Relaxed crystal structures

ScTi2O5 (Cc), relaxed in r2SCAN+U:
{"group": "Cc", "cell": {"a": 10.246, "b": 5.257, "c": 7.182, "beta": 111.27}, "sites": [["Sc", "4a", 0, 0.0037, 0], ["Ti", "4a", 0.1308, 0.4928, 0.2175], ["Ti", "4a", 0.3664, 0.0014, 0.7769], ["O", "4a", 0.0739, 0.3414, 0.9331], ["O", "4a", 0.1972, 0.1568, 0.6645], ["O", "4a", 0.3073, 0.3276, 0.3299], ["O", "4a", 0.4158, 0.1449, 0.0501], ["O", "4a", 0.493, 0.2875, 0.7489]]}

NaCrTiO4 (Pnma), relaxed in r2SCAN+U:
{"group": "Pnma", "cell": {"a": 9.169, "b": 2.96, "c": 10.578}, "sites": [["Na", "4c", 0.7592, 0.25, 0.6499], ["Cr", "4c", 0.42, 0.25, 0.0991], ["Ti", "4c", 0.4386, 0.25, 0.6191], ["O", "4c", 0.1992, 0.25, 0.1512], ["O", "4c", 0.1137, 0.25, 0.4795], ["O", "4c", 0.5251, 0.25, 0.7806], ["O", "4c", 0.4258, 0.25, 0.4284]]}

Li11Cr3Ti4O18 (C2/m), relaxed in r2SCAN+U:
{"group": "C2/m", "cell": {"a": 5.052, "b": 8.74, "c": 14.335, "beta": 89.87}, "sites": [["Cr", "2a", 0, 0, 0], ["Cr", "4g", 0, 0.333, 0], ["O", "4i", 0.3322, 0, 0.0763], ["O", "8j", 0.333, 0.3335, 0.0751], ["Li", "4i", 0.6591, 0, 0.1671], ["Li", "8j", 0.669, 0.3368, 0.1669], ["O", "4i", 0.9755, 0, 0.2572], ["O", "8j", 0.0102, 0.3222, 0.2572], ["Li", "4i", 0.3319, 0, 0.3334], ["Ti", "8j", 0.3328, 0.3328, 0.3334], ["O", "4i", 0.6881, 0, 0.4106], ["O", "8j", 0.6537, 0.3219, 0.409], ["Li", "2c", 0, 0, 0.5], ["Li", "4h", 0, 0.3405, 0.5]]}

Li11Cr3Ti4O18 (C2/m), relaxed in r2SCAN+U:
{"group": "C2/m", "cell": {"a": 15.161, "b": 2.914, "c": 14.378, "beta": 90.41}, "sites": [["Cr", "2a", 0, 0, 0], ["Cr", "4i", 0.3333, 0, -0.0004], ["O", "4i", 0.1112, 0, 0.0759], ["O", "4i", 0.4443, 0, 0.0749], ["O", "4i", 0.7786, 0, 0.0749], ["Li", "4i", 0.2203, 0, 0.1656], ["Li", "4i", 0.5622, 0, 0.1696], ["Li", "4i", 0.8905, 0, 0.1644], ["O", "4i", 0.9945, 0, 0.257], ["O", "4i", 0.3321, 0, 0.2599], ["O", "4i", 0.6746, 0, 0.2533], ["Li", "4i", 0.1121, 0, 0.3327], ["Ti", "4i", 0.4558, 0, 0.3376], ["Ti", "4i", 0.7686, 0, 0.3287], ["O", "4i", 0.2295, 0, 0.4092], ["O", "4i", 0.8923, 0, 0.4069], ["O", "4i", 0.5501, 0, 0.4122], ["Li", "2c", 0, 0, 0.5], ["Li", "4i", 0.3376, 0, 0.5046]]}

Li11FeCr2Ti4O18 (C2/m), relaxed in r2SCAN+U:
{"group": "C2/m", "cell": {"a": 15.164, "b": 2.926, "c": 14.392, "beta": 90.41}, "sites": [["Fe", "2a", 0, 0, 0], ["Cr", "4i", 0.3326, 0, -0.0003], ["O", "4i", 0.1138, 0, 0.0765], ["O", "4i", 0.4429, 0, 0.0765], ["O", "4i", 0.7792, 0, 0.0747], ["Li", "4i", 0.221, 0, 0.1661], ["Li", "4i", 0.5637, 0, 0.1707], ["Li", "4i", 0.8905, 0, 0.1647], ["O", "4i", 0.995, 0, 0.2575], ["O", "4i", 0.3324, 0, 0.2605], ["O", "4i", 0.6751, 0, 0.2538], ["Li", "4i", 0.1125, 0, 0.3333], ["Ti", "4i", 0.4561, 0, 0.3375], ["Ti", "4i", 0.769, 0, 0.3292], ["O", "4i", 0.2299, 0, 0.4094], ["O", "4i", 0.8927, 0, 0.4068], ["O", "4i", 0.5503, 0, 0.4123], ["Li", "2c", 0, 0, 0.5], ["Li", "4i", 0.3376, 0, 0.5044]]}

Li12FeCr3Ti4O20 (Pm), relaxed in r2SCAN+U:
{"group": "Pm", "cell": {"a": 9.749, "b": 2.929, "c": 12.679, "beta": 101.81}, "sites": [["Fe", "1a", 0.0002, 0, 0.0029], ["Cr", "1b", 0.1034, 0.5, 0.2022], ["Cr", "1a", 0.1986, 0, 0.4007], ["Cr", "1b", 0.2993, 0.5, 0.5981], ["Ti", "1a", 0.4031, 0, 0.8104], ["Ti", "1a", 0.6008, 0, 0.1866], ["Ti", "1b", 0.6988, 0.5, 0.4132], ["Ti", "1b", 0.8974, 0.5, 0.7873], ["Li", "1b", 0.5, 0.5, -0.0013], ["Li", "1a", 0.7998, 0, 0.6], ["Li", "1a", 0.3024, 0, 0.0921], ["Li", "1b", 0.3972, 0.5, 0.2996], ["Li", "1a", 0.4989, 0, 0.5031], ["Li", "1b", 0.5983, 0.5, 0.6907], ["Li", "1a", 0.7019, 0, 0.9078], ["Li", "1b", 0.7994, 0.5, 0.0973], ["Li", "1a", 0.9037, 0, 0.3016], ["Li", "1b", -0.0019, 0.5, 0.5078], ["Li", "1a", 0.0959, 0, 0.695], ["Li", "1b", 0.2048, 0.5, 0.9038], ["O", "1a", 0.0353, 0, 0.8487], ["O", "1b", 0.1443, 0.5, 0.0531], ["O", "1a", 0.2401, 0, 0.2526], ["O", "1b", 0.3361, 0.5, 0.4495], ["O", "1a", 0.4354, 0, 0.6483], ["O", "1b", 0.5362, 0.5, 0.8426], ["O", "1a", 0.6503, 0, 0.0588], ["O", "1b", 0.7347, 0.5, 0.2494], ["O", "1a", 0.8345, 0, 0.4443], ["O", "1b", 0.9489, 0.5, 0.6594], ["O", "1a", 0.9653, 0, 0.1538], ["O", "1b", 0.0613, 0.5, 0.3501], ["O", "1a", 0.1598, 0, 0.5497], ["O", "1b", 0.2652, 0.5, 0.7485], ["O", "1a", 0.351, 0, 0.9384], ["O", "1b", 0.4652, 0.5, 0.1554], ["O", "1a", 0.5649, 0, 0.3504], ["O", "1b", 0.6495, 0.5, 0.541], ["O", "1a", 0.764, 0, 0.7553], ["O", "1b", 0.861, 0.5, 0.9499]]}

Li5Mn2CrTi2O10 (C2/m), relaxed in r2SCAN+U:
{"group": "C2/m", "cell": {"a": 15.535, "b": 2.944, "c": 8.789, "beta": 107.74}, "sites": [["Cr", "2a", 0, 0, 0], ["Mn", "4i", 0.6034, 0, 0.8213], ["Ti", "4i", 0.1964, 0, 0.6001], ["Li", "2c", 0, 0, 0.5], ["Li", "4i", 0.1901, 0, 0.1311], ["Li", "4i", 0.4154, 0, 0.7135], ["O", "4i", 0.9956, 0, 0.2294], ["O", "4i", 0.594, 0, 0.0572], ["O", "4i", 0.2057, 0, 0.8125], ["O", "4i", 0.7881, 0, 0.6288], ["O", "4i", 0.3914, 0, 0.4604]]}

CoMnTiO4 (Imma), relaxed in r2SCAN+U:
{"group": "Imma", "cell": {"a": 6.022, "b": 5.99, "c": 8.745}, "sites": [["Mn", "4a", 0, 0, 0], ["Co", "4e", 0, 0.25, 0.3884], ["Ti", "4d", 0.25, 0.25, 0.75], ["O", "8h", 0, 0.9727, 0.2516], ["O", "8i", 0.2442, 0.25, 0.972]]}

CdMn3Ti2O8 (Imm2), relaxed in r2SCAN+U:
{"group": "Imm2", "cell": {"a": 6.084, "b": 6.152, "c": 9.009}, "sites": [["Mn", "4d", 0, 0.2516, 0], ["Mn", "2a", 0, 0, 0.387], ["Cd", "2b", 0, 0.5, 0.6145], ["Ti", "4c", 0.2503, 0, 0.7494], ["O", "4d", 0, 0.2827, 0.2501], ["O", "4d", 0, 0.211, 0.7525], ["O", "4c", 0.2306, 0, 0.9616], ["O", "4c", 0.241, 0.5, 0.0311]]}

ZnMn3Ti2O8 (Imm2), relaxed in r2SCAN+U:
{"group": "Imm2", "cell": {"a": 6.043, "b": 6.017, "c": 8.812}, "sites": [["Mn", "4d", 0, 0.2472, 0], ["Mn", "2a", 0, 0, 0.3876], ["Zn", "2b", 0, 0.5, 0.6114], ["Ti", "4c", 0.251, 0, 0.7489], ["O", "4d", 0, 0.2813, 0.2501], ["O", "4d", 0, 0.2234, 0.7472], ["O", "4c", 0.246, 0, 0.9713], ["O", "4c", 0.2395, 0.5, 0.0311]]}

CdCoMn2Ti2O8 (Imm2), relaxed in r2SCAN+U:
{"group": "Imm2", "cell": {"a": 6.071, "b": 6.109, "c": 8.943}, "sites": [["Mn", "4d", 0, 0.2524, 0], ["Co", "2a", 0, 0, 0.3886], ["Cd", "2b", 0, 0.5, 0.614], ["Ti", "4c", 0.2499, 0, 0.7495], ["O", "4d", 0, 0.2791, 0.2509], ["O", "4d", 0, 0.2111, 0.7523], ["O", "4c", 0.2299, 0, 0.9616], ["O", "4c", 0.2451, 0.5, 0.0271]]}

CdMn3Ti2O8 (Imm2), relaxed in HSE06:
{"group": "Imm2", "cell": {"a": 6.06, "b": 6.15, "c": 8.983}, "sites": [["Mn", "4d", 0, 0.2516, 0], ["Mn", "2a", 0, 0, 0.3882], ["Cd", "2b", 0, 0.5, 0.6145], ["Ti", "4c", 0.2503, 0, 0.7496], ["O", "4d", 0, 0.2839, 0.2505], ["O", "4d", 0, 0.2099, 0.7517], ["O", "4c", 0.2312, 0, 0.9605], ["O", "4c", 0.2412, 0.5, 0.0321]]}

CdMn3Ti2O8 (C2221), relaxed in r2SCAN+U:
{"group": "C222_1", "cell": {"a": 8.822, "b": 8.835, "c": 8.65}, "sites": [["Cd", "4a", 0.2478, 0, 0], ["Mn", "4b", 0, 0.7479, 0.25], ["Mn", "8c", 0.1276, 0.125, 0.3759], ["Ti", "8c", 0.3734, 0.8738, 0.3744], ["O", "8c", 0.1551, 0.1188, 0.6298], ["O", "8c", 0.1112, 0.1591, 0.1261], ["O", "8c", 0.3775, 0.1068, 0.3958], ["O", "8c", 0.1035, 0.3741, 0.3508]]}

CdMn3Ti2O8 (P2221), relaxed in r2SCAN+U:
{"group": "P222_1", "cell": {"a": 6.188, "b": 6.309, "c": 8.611}, "sites": [["Cd", "2a", 0.2474, 0, 0], ["Mn", "2c", 0, 0.7417, 0.25], ["Mn", "4e", 0.2552, 0.2516, 0.3735], ["Ti", "2b", 0.2435, 0.5, 0], ["Ti", "2d", 0.5, 0.7488, 0.25], ["O", "4e", 0.0279, 0.2825, 0.0035], ["O", "4e", 0.2729, 0.0438, 0.7334], ["O", "4e", 0.2703, 0.4857, 0.7712], ["O", "4e", 0.4848, 0.2805, 0.9784]]}
